Relaxed surfaces of La3Ca3Pt4 (R-3)

Miller indices refer to the conventional cell with roughly a = 8.9 Å, c = 34.0 Å. A slab's termination, or an adsorbate's site, needn't be the most stable one. Unless it was free, the lattice is the bulk crystal's, which may come from another functional.

A (10-11) slab (18 Ca, 18 La and 24 Pt atoms), relaxed in r2SCAN+rVV10 with the first 23 atoms held:
60
Lattice="8.8729 0 0 -4.4364 11.8316 0 0 0 30.2736" pbc="T T F"
La 0 3.339 12.327
Pt 6.3 5.169 12.294
Pt 2.804 2.862 13.013
Ca -2.203 11.728 13.152
Pt 0.911 11.343 13.329
Pt -0.971 8.927 13.556
La 2.085 8.546 13.727
Pt 1.601 5.533 13.936
Pt 6.981 3.203 14.554
Ca 4.436 4.996 14.583
La -1.118 6.15 14.83
Ca 7.704 0.296 14.952
La 4.436 1.664 15.322
Ca 1.168 3.031 15.692
La -3.318 9.009 15.813
Pt 1.892 0.124 16.09
Ca 0 10.163 16.061
Pt 2.835 9.625 16.708
La 2.352 6.612 16.917
Pt 5.408 6.232 17.088
Pt 3.525 3.815 17.315
Ca 6.64 3.431 17.492
Pt 6.069 0.466 17.631
La 0.138 0.168 8.041
Ca 5.597 1.028 8.279
La 1.081 7.329 8.426
Ca 4.676 8.417 8.482
Pt 2.394 10.259 8.698
La 6.887 4.988 9.424
Pt -1.485 7.994 9.431
Pt 0.807 4.571 9.71
Pt 7.921 2.116 9.755
Pt -2.814 10.705 10.114
Ca 2.264 1.877 10.155
La -0.004 10.214 10.688
Pt 2.649 8.282 10.764
La 3.192 5.393 11.28
Ca 3.409 11.289 11.252
Ca 0.031 6.763 11.637
La 5.699 8.109 11.87
Ca 5.526 2.201 11.974
La 0.028 0.02 18.294
Pt -1.822 10.068 18.393
Ca 3.452 1.186 18.782
La -1.222 7.124 18.8
Ca 4.4 8.403 18.998
La 1.27 9.914 19.38
Ca 1.077 3.844 19.505
Pt 1.678 7.007 19.787
La 4.519 4.944 20.034
Pt -1.611 4.462 20.147
Pt 1.123 1.074 20.687
Pt 3.676 10.584 20.91
Ca 7.096 1.686 21.04
Pt 5.925 7.26 21.225
La -2.374 10.144 21.263
Pt 2.295 5.258 21.791
La 3.294 7.941 22.234
Ca -0.434 5.986 22.256
Ca 2.522 2.543 22.601

A (2-1-13) slab (27 Ca, 27 La and 36 Pt atoms), relaxed in r2SCAN+rVV10 with the first 47 atoms held:
90
Lattice="12.636 0 0 3.1152 15.0492 0 0 0 30.8273" pbc="T T F"
Ca 3.12 7.201 12.119
La 3.127 12.431 12.524
Ca 9.387 0.001 12.702
Pt 4.619 9.661 12.788
Ca 11.755 11.255 12.799
La 8.734 13.818 12.756
Pt 8.699 10.906 13.065
Pt 6.893 1.715 13.31
La 12.636 7.847 13.343
Pt 5.743 13.979 13.376
Pt 3.937 4.788 13.621
La 3.902 1.876 13.93
Ca 13.517 4.439 13.887
Pt 8.017 6.033 13.898
Ca 0.134 0.644 13.984
La 9.509 3.263 14.162
Ca 9.516 8.493 14.567
La 6.151 11.235 14.724
Pt 10.941 5.735 14.792
La 5.366 7.238 14.832
Ca 2.428 9.899 14.95
Pt 2.335 6.938 15.119
Ca 6.318 3.924 15.414
Pt 3.664 12.898 15.362
Pt 12.088 9.998 15.466
Pt 10.301 0.909 15.708
Ca 13.323 12.997 15.878
La 7.27 0.609 15.995
Pt 1.695 2.112 16.035
La 9.601 11.661 16.103
Ca 6.236 14.403 16.261
La 3.127 4.584 16.665
Ca 12.503 7.203 16.844
Pt 4.619 1.814 16.929
Ca 11.755 3.408 16.941
La 8.734 5.971 16.898
Pt 8.699 3.059 17.207
La 0 0 17.484
Pt 5.743 6.132 17.517
Pt 10.008 8.917 17.452
Pt 7.052 11.99 17.762
Ca 3.996 11.641 18.028
Pt 11.132 13.235 18.04
Ca 3.249 7.846 18.125
La 7.017 9.078 18.071
La 12.625 10.465 18.303
Ca 9.516 0.646 18.708
La 6.179 12.521 8.048
Pt 6.855 10.009 9.147
La 9.852 0.611 9.392
Pt 3.903 12.825 9.709
La 3.965 9.895 9.818
Ca 13.527 12.136 9.775
Ca 12.556 8.284 9.931
La 9.52 11.21 9.862
Pt 8.02 13.754 9.879
Ca 6.444 1.169 10.333
Pt 11.065 13.622 10.597
La 2.322 0.066 10.7
Ca 12.014 2.982 10.916
Pt 15.058 15.008 11.046
Pt 9.002 2.654 11.232
Pt 13.028 5.818 11.422
Ca 6.35 11.824 11.363
Ca 10.12 5.91 11.677
Pt 10.25 8.933 11.672
Pt 14.316 9.891 11.669
La 7.265 8.545 11.802
La 6.439 4.417 12.053
La 6.268 3.443 18.812
La 8.531 14.374 19.017
Ca 2.516 1.974 19.141
Pt 14.049 13.015 19.082
Pt 5.526 13.984 19.134
Pt 12.26 2.011 19.419
Pt 3.793 4.909 19.37
Ca 9.398 11.082 19.464
Pt 13.223 7.986 19.615
Pt 4.8 9.533 19.942
Ca 13.631 5.164 20.082
La 10.27 7.757 20.117
Ca 5.597 6.893 20.717
Pt 7.695 9.145 20.939
Ca 3.178 14.545 20.858
La 6.257 11.768 20.95
La 11.875 12.935 21.031
Ca 2.205 10.048 21.126
Pt 11.761 10.066 21.109
Pt 8.942 12.914 21.661
La 9.492 10.363 22.774

A (10-17) slab (27 Ca, 27 La and 36 Pt atoms), relaxed in r2SCAN+rVV10 with the first 33 atoms held:
90
Lattice="8.8729 0 0 -4.4364 21.3284 0 0 0 27.9697" pbc="T T F"
Pt 6.3 10.72 11.824
Pt 2.835 16.992 11.827
Ca 6.669 1.116 11.982
Pt -0.911 6.83 12.183
La 0 3.899 12.281
Pt 0.911 0.967 12.378
Ca 2.203 6.681 12.58
Pt 1.601 12.134 12.735
Pt -1.864 18.406 12.738
La -1.118 13.201 12.937
Ca 3.268 2.666 12.98
La 0 9.442 13.135
Ca 4.436 12.207 13.573
La 1.234 18.96 13.58
Ca 5.501 8.383 13.676
Pt 6.329 3.345 13.91
Pt 2.804 9.585 13.959
La 2.352 14.997 14.095
Pt 3.465 20.738 14.24
Ca 4.436 17.793 14.362
Pt 5.408 14.848 14.484
La -2.352 20.588 14.629
Pt 1.633 4.672 14.765
Pt -1.892 10.913 14.814
Ca -1.065 5.874 15.047
La -1.234 16.625 15.143
Ca 0 2.05 15.15
La 4.436 4.815 15.588
Ca 1.168 11.591 15.743
La 5.554 1.056 15.786
Pt 2.835 2.123 15.988
Pt 1.864 17.179 15.986
Ca 2.233 7.576 16.143
Ca -1.936 15.752 8.055
La -0.318 19.074 8.15
Pt 0.779 16.436 8.336
Pt 3.812 0.644 8.519
Ca 6.691 0.379 8.585
La 4.52 3.314 8.773
Ca 3.33 17.643 8.789
Pt 5.743 5.911 8.905
Pt 2.931 11.885 8.879
Ca -0.216 5.433 9.079
La 3.098 7 9.06
Ca 1.199 1.87 9.552
Ca 0.159 11.228 9.742
La 5.55 12.516 9.709
Pt -2.534 18.119 9.716
Pt 7.22 3.047 9.888
La 6.708 8.346 10.063
Pt -1.031 14.191 10.219
La 1.99 14.168 10.314
Pt 0.875 8.288 10.395
Pt 2.466 4.512 10.471
Pt 1.65 19.591 10.48
Ca -0.001 16.982 10.961
La 3.203 10.132 11.119
Ca -1.013 20.79 11.1
La 4.443 19.68 11.41
La 5.54 15.943 11.64
Ca 5.566 5.125 11.657
Pt 3.501 13.223 16.429
Pt 5.35 7.401 16.533
La 4.458 10.3 16.46
Ca -2.175 13.107 16.867
Ca -1.074 9.044 16.966
Pt -2.728 18.708 17.013
Pt 6.947 3.489 17.058
La 3.316 19.61 17.094
La 4.463 15.828 17.179
La 1.166 4.124 17.629
Ca 1.065 14.918 17.958
Pt -1.664 16.003 17.958
Ca 0.075 18.45 18.142
La 2.402 0.209 18.155
Pt 3.531 5.957 18.337
Pt 1.969 9.806 18.316
Pt 5.427 -0.002 18.415
La 6.614 5.899 18.665
Pt 6.192 10.839 18.683
Pt 2.787 17.291 18.813
Ca 4.267 3.057 18.954
La 7.691 1.611 19.158
Ca 3.656 12.285 19.202
Ca 4.584 8.651 19.638
La 1.284 7.278 19.664
Pt 1.453 2.337 19.823
Pt -1.328 8.42 19.757
La -0.126 10.966 19.847
Ca -3.366 17.861 19.755
